Relaxed structures from a DFT study of the reaction Br* + H* → HBr(g) (recombinative desorption) at two neighbouring rebonded atoms at a step's foot (Ge-Br and Ge-H) on otherwise clean Si(001)-2×1 with rebonded SB steps

They can include metastable forms and reference structures, such as a clean host or a free molecule. Learned potentials proposed many of the starting structures, and made any amorphous part.

A slab (Ge2H64Si202), relaxed in r2SCAN+rVV10 with the first 128 atoms held:
268
Lattice="15.3748 0 0 0 30.7495 0 0 0 22.5" pbc="T T F"
H 1.922 0.789 6
H 5.766 0.789 6
H 9.609 0.789 6
H 13.453 0.789 6
H 1.922 3.055 6
H 5.766 3.055 6
H 9.609 3.055 6
H 13.453 3.055 6
H 1.922 4.633 6
H 5.766 4.633 6
H 9.609 4.633 6
H 13.453 4.633 6
H 1.922 6.899 6
H 5.766 6.899 6
H 9.609 6.899 6
H 13.453 6.899 6
H 1.922 8.476 6
H 5.766 8.476 6
H 9.609 8.476 6
H 13.453 8.476 6
H 1.922 10.742 6
H 5.766 10.742 6
H 9.609 10.742 6
H 13.453 10.742 6
H 1.922 12.32 6
H 5.766 12.32 6
H 9.609 12.32 6
H 13.453 12.32 6
H 1.922 14.586 6
H 5.766 14.586 6
H 9.609 14.586 6
H 13.453 14.586 6
H 1.922 16.164 6
H 5.766 16.164 6
H 9.609 16.164 6
H 13.453 16.164 6
H 1.922 18.43 6
H 5.766 18.43 6
H 9.609 18.43 6
H 13.453 18.43 6
H 1.922 20.007 6
H 5.766 20.007 6
H 9.609 20.007 6
H 13.453 20.007 6
H 1.922 22.273 6
H 5.766 22.273 6
H 9.609 22.273 6
H 13.453 22.273 6
H 1.922 23.851 6
H 5.766 23.851 6
H 9.609 23.851 6
H 13.453 23.851 6
H 1.922 26.117 6
H 5.766 26.117 6
H 9.609 26.117 6
H 13.453 26.117 6
H 1.922 27.695 6
H 5.766 27.695 6
H 9.609 27.695 6
H 13.453 27.695 6
H 1.922 29.961 6
H 5.766 29.961 6
H 9.609 29.961 6
H 13.453 29.961 6
Si 1.922 1.922 6.968
Si 5.766 1.922 6.968
Si 9.609 1.922 6.968
Si 13.453 1.922 6.968
Si 1.922 5.766 6.968
Si 5.766 5.766 6.968
Si 9.609 5.766 6.968
Si 13.453 5.766 6.968
Si 1.922 9.609 6.968
Si 5.766 9.609 6.968
Si 9.609 9.609 6.968
Si 13.453 9.609 6.968
Si 1.922 13.453 6.968
Si 5.766 13.453 6.968
Si 9.609 13.453 6.968
Si 13.453 13.453 6.968
Si 1.922 17.297 6.968
Si 5.766 17.297 6.968
Si 9.609 17.297 6.968
Si 13.453 17.297 6.968
Si 1.922 21.14 6.968
Si 5.766 21.14 6.968
Si 9.609 21.14 6.968
Si 13.453 21.14 6.968
Si 1.922 24.984 6.968
Si 5.766 24.984 6.968
Si 9.609 24.984 6.968
Si 13.453 24.984 6.968
Si 1.922 28.828 6.968
Si 5.766 28.828 6.968
Si 9.609 28.828 6.968
Si 13.453 28.828 6.968
Si 0 1.922 8.327
Si 3.844 1.922 8.327
Si 7.687 1.922 8.327
Si 11.531 1.922 8.327
Si 0 5.766 8.327
Si 3.844 5.766 8.327
Si 7.687 5.766 8.327
Si 11.531 5.766 8.327
Si 0 9.609 8.327
Si 3.844 9.609 8.327
Si 7.687 9.609 8.327
Si 11.531 9.609 8.327
Si 0 13.453 8.327
Si 3.844 13.453 8.327
Si 7.687 13.453 8.327
Si 11.531 13.453 8.327
Si 0 17.297 8.327
Si 3.844 17.297 8.327
Si 7.687 17.297 8.327
Si 11.531 17.297 8.327
Si 0 21.14 8.327
Si 3.844 21.14 8.327
Si 7.687 21.14 8.327
Si 11.531 21.14 8.327
Si 0 24.984 8.327
Si 3.844 24.984 8.327
Si 7.687 24.984 8.327
Si 11.531 24.984 8.327
Si 0 28.828 8.327
Si 3.844 28.828 8.327
Si 7.687 28.828 8.327
Si 11.531 28.828 8.327
Si 3.844 3.833 9.615
Si 11.532 3.833 9.616
Si 0.001 3.854 9.614
Si 7.688 3.853 9.614
Si 3.839 11.531 9.625
Si 7.642 11.518 9.618
Si 11.515 11.529 9.625
Si 15.326 11.515 9.625
Si 3.831 26.906 9.619
Si 7.641 26.921 9.62
Si 11.518 26.906 9.619
Si 15.329 26.921 9.62
Si -0.001 15.378 9.674
Si 3.891 15.377 9.669
Si 7.684 15.379 9.673
Si 11.578 15.375 9.671
Si 3.868 19.219 9.707
Si 7.643 19.219 9.713
Si 11.557 19.219 9.707
Si 15.333 19.219 9.714
Si 0 23.06 9.673
Si 3.893 23.062 9.668
Si 7.687 23.06 9.673
Si 11.583 23.062 9.667
Si 0.005 7.708 9.779
Si 3.843 7.704 9.792
Si 7.687 7.708 9.78
Si 11.535 7.704 9.794
Si 0.002 30.734 9.794
Si 3.846 30.722 9.785
Si 7.69 30.734 9.794
Si 11.533 30.722 9.785
Si 1.922 3.843 10.938
Si 5.767 3.842 10.939
Si 9.609 3.84 10.938
Si 13.455 3.841 10.939
Si 1.892 11.507 10.893
Si 9.571 11.499 10.896
Si 1.889 26.929 10.891
Si 9.575 26.925 10.89
Si 5.74 11.578 10.981
Si 13.412 11.578 10.984
Si 1.952 15.368 10.955
Si 9.636 15.365 10.957
Si 1.916 19.219 11.002
Si 9.602 19.221 10.998
Si 1.953 23.07 10.955
Si 9.643 23.07 10.951
Si 5.729 26.857 10.972
Si 13.416 26.857 10.972
Si 5.792 15.423 11.083
Si 13.481 15.421 11.084
Si 5.794 23.019 11.083
Si 13.483 23.019 11.083
Si 1.919 7.741 11.228
Si 9.607 7.736 11.22
Si 13.467 7.749 11.225
Si 5.767 7.755 11.223
Si 5.746 19.222 11.184
Si 13.437 19.222 11.183
Si 1.931 30.693 11.23
Si 5.762 30.681 11.229
Si 9.618 30.691 11.23
Si 13.449 30.68 11.23
Si 1.91 13.405 12.208
Si 9.587 13.399 12.21
Si 1.912 25.032 12.209
Si 9.602 25.029 12.21
Si 1.939 17.269 12.303
Si 9.623 17.272 12.299
Si 1.939 21.168 12.302
Si 9.627 21.171 12.299
Si 5.798 13.47 12.366
Si 13.476 13.469 12.37
Si 5.791 24.974 12.361
Si 13.478 24.975 12.361
Si 2.028 2.006 12.456
Si 5.663 2 12.455
Si 9.715 2.004 12.457
Si 13.352 1.999 12.455
Si 1.814 5.68 12.456
Si 5.873 5.688 12.45
Si 9.501 5.679 12.451
Si 13.564 5.685 12.453
Si 9.494 9.788 12.525
Si 13.601 9.809 12.549
Si 1.84 28.632 12.548
Si 9.528 28.629 12.547
Si 1.83 9.799 12.55
Si 5.857 9.812 12.552
Si 5.764 17.27 12.569
Si 13.453 17.269 12.567
Si 5.765 21.176 12.568
Si 13.451 21.176 12.568
Si 5.863 28.614 12.555
Si 13.55 28.614 12.555
Si 0.001 2.901 13.191
Si 7.687 2.901 13.19
Si 3.846 4.793 13.186
Si 11.533 4.795 13.184
Si 3.838 10.712 13.332
Ge 11.536 10.688 13.418
Si 3.844 27.72 13.357
Si 11.532 27.717 13.357
Si 0.041 12.984 13.625
Si 7.731 13.034 13.648
Si 3.8 13.171 13.57
Si 11.473 13.243 13.578
Si 3.799 25.266 13.576
Si 11.488 25.265 13.577
Si 0.041 25.455 13.621
Si 7.728 25.455 13.622
Si 3.74 17.062 13.827
Si 11.426 17.091 13.823
Si 0.119 17.218 13.804
Si 7.805 17.258 13.809
Si 0.119 21.221 13.802
Si 7.81 21.225 13.8
Si 3.74 21.375 13.826
Si 11.427 21.39 13.825
Si 3.846 2.565 13.897
Si 11.534 2.567 13.893
Si 0 5.13 13.906
Si 7.686 5.132 13.901
Si 0.036 10.472 13.99
Si 0.023 27.965 13.982
Si 7.711 27.964 13.982
Ge 7.704 10.437 14.121
Si 0.938 15.012 14.434
Si 8.624 15.067 14.438
Si 0.935 23.428 14.434
Si 8.63 23.431 14.431
Si 2.974 19.219 14.555
Si 10.645 19.244 14.552
Si 3.169 15.018 15.046
Si 0.758 19.22 14.952
Si 8.431 19.242 14.995
Si 3.166 23.417 15.044
Si 10.85 15.069 15.051
Si 10.861 23.425 15.063

A slab (Ge2H64Si202), relaxed in r2SCAN+rVV10 with the first 128 atoms held:
268
Lattice="15.3748 0 0 0 30.7495 0 0 0 22.5" pbc="T T F"
H 1.922 0.789 6
H 5.766 0.789 6
H 9.609 0.789 6
H 13.453 0.789 6
H 1.922 3.055 6
H 5.766 3.055 6
H 9.609 3.055 6
H 13.453 3.055 6
H 1.922 4.633 6
H 5.766 4.633 6
H 9.609 4.633 6
H 13.453 4.633 6
H 1.922 6.899 6
H 5.766 6.899 6
H 9.609 6.899 6
H 13.453 6.899 6
H 1.922 8.476 6
H 5.766 8.476 6
H 9.609 8.476 6
H 13.453 8.476 6
H 1.922 10.742 6
H 5.766 10.742 6
H 9.609 10.742 6
H 13.453 10.742 6
H 1.922 12.32 6
H 5.766 12.32 6
H 9.609 12.32 6
H 13.453 12.32 6
H 1.922 14.586 6
H 5.766 14.586 6
H 9.609 14.586 6
H 13.453 14.586 6
H 1.922 16.164 6
H 5.766 16.164 6
H 9.609 16.164 6
H 13.453 16.164 6
H 1.922 18.43 6
H 5.766 18.43 6
H 9.609 18.43 6
H 13.453 18.43 6
H 1.922 20.007 6
H 5.766 20.007 6
H 9.609 20.007 6
H 13.453 20.007 6
H 1.922 22.273 6
H 5.766 22.273 6
H 9.609 22.273 6
H 13.453 22.273 6
H 1.922 23.851 6
H 5.766 23.851 6
H 9.609 23.851 6
H 13.453 23.851 6
H 1.922 26.117 6
H 5.766 26.117 6
H 9.609 26.117 6
H 13.453 26.117 6
H 1.922 27.695 6
H 5.766 27.695 6
H 9.609 27.695 6
H 13.453 27.695 6
H 1.922 29.961 6
H 5.766 29.961 6
H 9.609 29.961 6
H 13.453 29.961 6
Si 1.922 1.922 6.968
Si 5.766 1.922 6.968
Si 9.609 1.922 6.968
Si 13.453 1.922 6.968
Si 1.922 5.766 6.968
Si 5.766 5.766 6.968
Si 9.609 5.766 6.968
Si 13.453 5.766 6.968
Si 1.922 9.609 6.968
Si 5.766 9.609 6.968
Si 9.609 9.609 6.968
Si 13.453 9.609 6.968
Si 1.922 13.453 6.968
Si 5.766 13.453 6.968
Si 9.609 13.453 6.968
Si 13.453 13.453 6.968
Si 1.922 17.297 6.968
Si 5.766 17.297 6.968
Si 9.609 17.297 6.968
Si 13.453 17.297 6.968
Si 1.922 21.14 6.968
Si 5.766 21.14 6.968
Si 9.609 21.14 6.968
Si 13.453 21.14 6.968
Si 1.922 24.984 6.968
Si 5.766 24.984 6.968
Si 9.609 24.984 6.968
Si 13.453 24.984 6.968
Si 1.922 28.828 6.968
Si 5.766 28.828 6.968
Si 9.609 28.828 6.968
Si 13.453 28.828 6.968
Si 0 1.922 8.327
Si 3.844 1.922 8.327
Si 7.687 1.922 8.327
Si 11.531 1.922 8.327
Si 0 5.766 8.327
Si 3.844 5.766 8.327
Si 7.687 5.766 8.327
Si 11.531 5.766 8.327
Si 0 9.609 8.327
Si 3.844 9.609 8.327
Si 7.687 9.609 8.327
Si 11.531 9.609 8.327
Si 0 13.453 8.327
Si 3.844 13.453 8.327
Si 7.687 13.453 8.327
Si 11.531 13.453 8.327
Si 0 17.297 8.327
Si 3.844 17.297 8.327
Si 7.687 17.297 8.327
Si 11.531 17.297 8.327
Si 0 21.14 8.327
Si 3.844 21.14 8.327
Si 7.687 21.14 8.327
Si 11.531 21.14 8.327
Si 0 24.984 8.327
Si 3.844 24.984 8.327
Si 7.687 24.984 8.327
Si 11.531 24.984 8.327
Si 0 28.828 8.327
Si 3.844 28.828 8.327
Si 7.687 28.828 8.327
Si 11.531 28.828 8.327
Si 7.686 3.833 9.615
Si 15.373 3.833 9.615
Si 3.841 3.854 9.615
Si 11.529 3.853 9.614
Si 0.004 11.531 9.624
Si 3.892 11.515 9.624
Si 7.704 11.529 9.625
Si 11.576 11.517 9.619
Si 0.014 26.907 9.619
Si 3.893 26.922 9.62
Si 7.702 26.906 9.62
Si 11.581 26.922 9.62
Si 3.845 15.378 9.674
Si 7.642 15.375 9.671
Si 11.534 15.378 9.673
Si 15.328 15.376 9.669
Si 3.884 19.219 9.715
Si 7.662 19.219 9.708
Si 11.575 19.219 9.713
Si 15.351 19.219 9.707
Si 3.843 23.06 9.674
Si 7.637 23.063 9.667
Si 11.532 23.061 9.673
Si 15.327 23.062 9.669
Si 0 7.703 9.792
Si 3.838 7.707 9.779
Si 7.683 7.704 9.794
Si 11.531 7.708 9.78
Si 3.841 30.735 9.794
Si 7.685 30.722 9.784
Si 11.528 30.735 9.793
Si 15.373 30.723 9.784
Si 1.92 3.842 10.939
Si 5.764 3.841 10.938
Si 9.607 3.839 10.938
Si 13.45 3.843 10.938
Si 1.952 11.504 10.889
Si 9.647 11.498 10.896
Si 1.957 26.931 10.888
Si 9.646 26.927 10.888
Si 5.807 11.578 10.983
Si 13.479 11.577 10.982
Si 1.892 15.366 10.957
Si 9.583 15.364 10.958
Si 1.927 19.219 11.005
Si 9.616 19.221 10.999
Si 1.891 23.072 10.957
Si 9.577 23.072 10.952
Si 5.804 26.861 10.974
Si 13.492 26.861 10.974
Si 5.738 15.419 11.084
Si 13.427 15.421 11.082
Si 5.737 23.022 11.083
Si 13.425 23.022 11.082
Si 1.923 7.737 11.228
Si 5.75 7.746 11.226
Si 9.61 7.732 11.221
Si 13.451 7.752 11.224
Si 5.781 19.222 11.185
Si 13.472 19.223 11.183
Si 1.912 30.696 11.228
Si 5.769 30.683 11.228
Si 9.599 30.694 11.229
Si 13.456 30.684 11.228
Si 1.93 13.401 12.205
Si 9.631 13.397 12.211
Si 1.93 25.036 12.207
Si 9.616 25.033 12.209
Si 1.901 17.27 12.306
Si 9.595 17.272 12.302
Si 1.901 21.169 12.306
Si 9.591 21.172 12.3
Si 5.741 13.468 12.372
Si 13.42 13.468 12.365
Si 5.74 24.977 12.363
Si 13.429 24.977 12.361
Si 1.812 2.006 12.457
Si 5.866 2 12.453
Si 9.499 2.004 12.457
Si 13.553 2.001 12.453
Si 2.027 5.677 12.458
Si 5.654 5.681 12.455
Si 9.715 5.676 12.453
Si 13.344 5.686 12.452
Si 2.009 9.797 12.545
Si 5.616 9.807 12.546
Si 9.724 9.784 12.525
Si 2.001 28.634 12.542
Si 9.688 28.632 12.543
Si 13.36 9.809 12.552
Si 5.767 17.266 12.567
Si 13.455 17.269 12.566
Si 5.769 21.179 12.568
Si 13.454 21.179 12.566
Si 5.668 28.62 12.557
Si 13.355 28.621 12.556
Si 3.84 2.898 13.192
Si 11.528 2.901 13.19
Si 7.684 4.784 13.185
Si 15.37 4.785 13.187
Si 0.002 10.71 13.331
Ge 7.681 10.685 13.414
Si 7.685 27.721 13.355
Si 15.373 27.723 13.355
Si 3.799 12.976 13.622
Si 11.489 13.027 13.647
Si 0.042 13.17 13.571
Si 7.745 13.24 13.58
Si 0.045 25.268 13.577
Si 7.731 25.268 13.578
Si 3.801 25.464 13.62
Si 11.491 25.461 13.62
Si 0.101 17.061 13.829
Si 7.793 17.092 13.827
Si 3.725 17.205 13.802
Si 11.416 17.254 13.807
Si 3.726 21.236 13.8
Si 11.411 21.23 13.798
Si 0.101 21.379 13.83
Si 7.793 21.392 13.828
Si 7.681 2.555 13.903
Si 15.367 2.556 13.901
Si 3.843 5.126 13.906
Si 11.531 5.131 13.905
Si 3.803 10.47 13.983
Si 3.816 27.97 13.978
Si 11.504 27.968 13.977
Ge 11.513 10.434 14.121
Si 2.888 15 14.428
Si 10.601 15.061 14.437
Si 2.895 23.44 14.429
Si 10.589 23.438 14.428
Si 0.843 19.22 14.565
Si 8.57 19.245 14.556
Si 3.063 19.221 14.897
Si 8.375 15.068 15.045
Si 10.787 19.243 14.983
Si 0.661 15.014 15.055
Si 0.667 23.423 15.054
Si 8.359 23.428 15.063
